Relaxed surfaces of Ca3TeO6 (R-3)

Miller indices refer to the conventional cell with roughly a = 9.4 Å, c = 11.0 Å. A slab's termination, or an adsorbate's site, needn't be the most stable one. Unless it was free, the lattice is the bulk crystal's, which may come from another functional.

A (01-12) slab with H added as an adsorbate (12 Ca, 1 H, 24 O and 4 Te atoms, net moment 1 μB), relaxed in RPBE with the first 23 atoms held:
41
Lattice="6.6938 0 0 0 9.576 0 0 0 23.2506" pbc="T T F"
O 3.634 3.755 6.444
O 6.637 8.557 6.409
Ca 4.869 7.204 6.66
Ca 6.036 3.725 6.766
O 5.776 1.609 6.984
O 2.76 6.445 7.058
Ca 3.456 1.573 7.265
O 4.404 9.042 7.921
Te 6.355 0.031 7.968
O 1.189 4.177 7.987
Te 3.082 4.799 8.022
O 1.535 0.641 8.14
O 5.054 5.347 8.081
Ca 2.485 8.119 8.891
O 3.437 3.134 9.079
O 0.113 8.025 9.135
Ca 0.123 5.689 9.585
O 6.015 0.99 9.697
O 2.624 5.806 9.672
Ca 1.276 2.358 9.832
Ca 4.639 2.43 10.918
O 6.593 3.798 11.053
O 3.291 8.558 11.079
Ca 5.829 8.702 11.196
O 2.485 1.682 11.643
O 5.766 6.369 11.656
Ca 3.367 6.283 11.875
O 4.282 4.157 12.599
O 0.936 9.019 12.636
Te 2.867 0.016 12.707
O 4.749 0.646 12.692
Te 6.225 4.69 12.759
O 1.447 5.377 13.064
Ca 2.395 3.164 13.506
O 3.23 7.935 13.685
O 0.062 3.125 13.834
Ca 6.527 0.865 14.19
O 2.35 1.032 14.29
Ca 1.153 7.37 14.283
O 6.433 8.572 15.528
H 5.557 8.317 15.848

A (01-12) slab with H added as an adsorbate (12 Ca, 1 H, 24 O and 4 Te atoms), relaxed in RPBE with the first 23 atoms held:
41
Lattice="6.6938 0 0 0 9.576 0 0 0 23.2506" pbc="T T F"
O 3.634 3.755 6.444
O 6.637 8.557 6.409
Ca 4.869 7.204 6.66
Ca 6.036 3.725 6.766
O 5.776 1.609 6.984
O 2.76 6.445 7.058
Ca 3.456 1.573 7.265
O 4.404 9.042 7.921
Te 6.355 0.031 7.968
O 1.189 4.177 7.987
Te 3.082 4.799 8.022
O 1.535 0.641 8.14
O 5.054 5.347 8.081
Ca 2.485 8.119 8.891
O 3.437 3.134 9.079
O 0.113 8.025 9.135
Ca 0.123 5.689 9.585
O 6.015 0.99 9.697
O 2.624 5.806 9.672
Ca 1.276 2.358 9.832
Ca 4.639 2.43 10.918
O 6.593 3.798 11.053
O 3.291 8.558 11.079
Ca 5.855 8.68 11.191
O 5.787 6.401 11.59
O 2.486 1.701 11.721
Ca 3.47 6.326 11.836
Te 2.876 0.003 12.735
O 4.759 0.696 12.713
O 0.924 8.994 12.725
Te 6.442 4.887 12.903
O 1.659 5.397 12.955
O 4.217 4.425 13.256
Ca 2.38 3.132 13.632
O 3.317 7.958 13.689
Ca 6.568 1.048 14.02
O 0.181 3.187 13.962
H 4.382 4.948 14.075
Ca 1.266 7.241 14.3
O 2.322 0.969 14.364
O 6.135 5.997 14.495

A (01-12) slab (12 Ca, 24 O and 4 Te atoms), relaxed in RPBE with the first 23 atoms held:
40
Lattice="6.6938 0 0 0 9.576 0 0 0 23.2506" pbc="T T F"
O 3.634 3.755 6.444
O 6.637 8.557 6.409
Ca 4.869 7.204 6.66
Ca 6.036 3.725 6.766
O 5.776 1.609 6.984
O 2.76 6.445 7.058
Ca 3.456 1.573 7.265
O 4.404 9.042 7.921
Te 6.355 0.031 7.968
O 1.189 4.177 7.987
Te 3.082 4.799 8.022
O 1.535 0.641 8.14
O 5.054 5.347 8.081
Ca 2.485 8.119 8.891
O 3.437 3.134 9.079
O 0.113 8.025 9.135
Ca 0.123 5.689 9.585
O 6.015 0.99 9.697
O 2.624 5.806 9.672
Ca 1.276 2.358 9.832
Ca 4.639 2.43 10.918
O 6.593 3.798 11.053
O 3.291 8.558 11.079
Ca 5.79 8.671 11.164
O 5.801 6.337 11.615
O 2.477 1.653 11.671
Ca 3.428 6.242 11.857
O 4.379 4.147 12.612
O 0.86 9.014 12.668
Te 2.833 9.564 12.727
O 4.726 0.611 12.759
Te 6.254 4.756 12.783
O 1.51 5.322 12.828
Ca 2.459 3.213 13.485
O 3.156 7.918 13.692
O 0.141 3.178 13.767
Ca 6.572 1.062 13.982
Ca 1.049 7.158 14.092
O 2.279 1.031 14.305
O 5.973 5.804 14.346
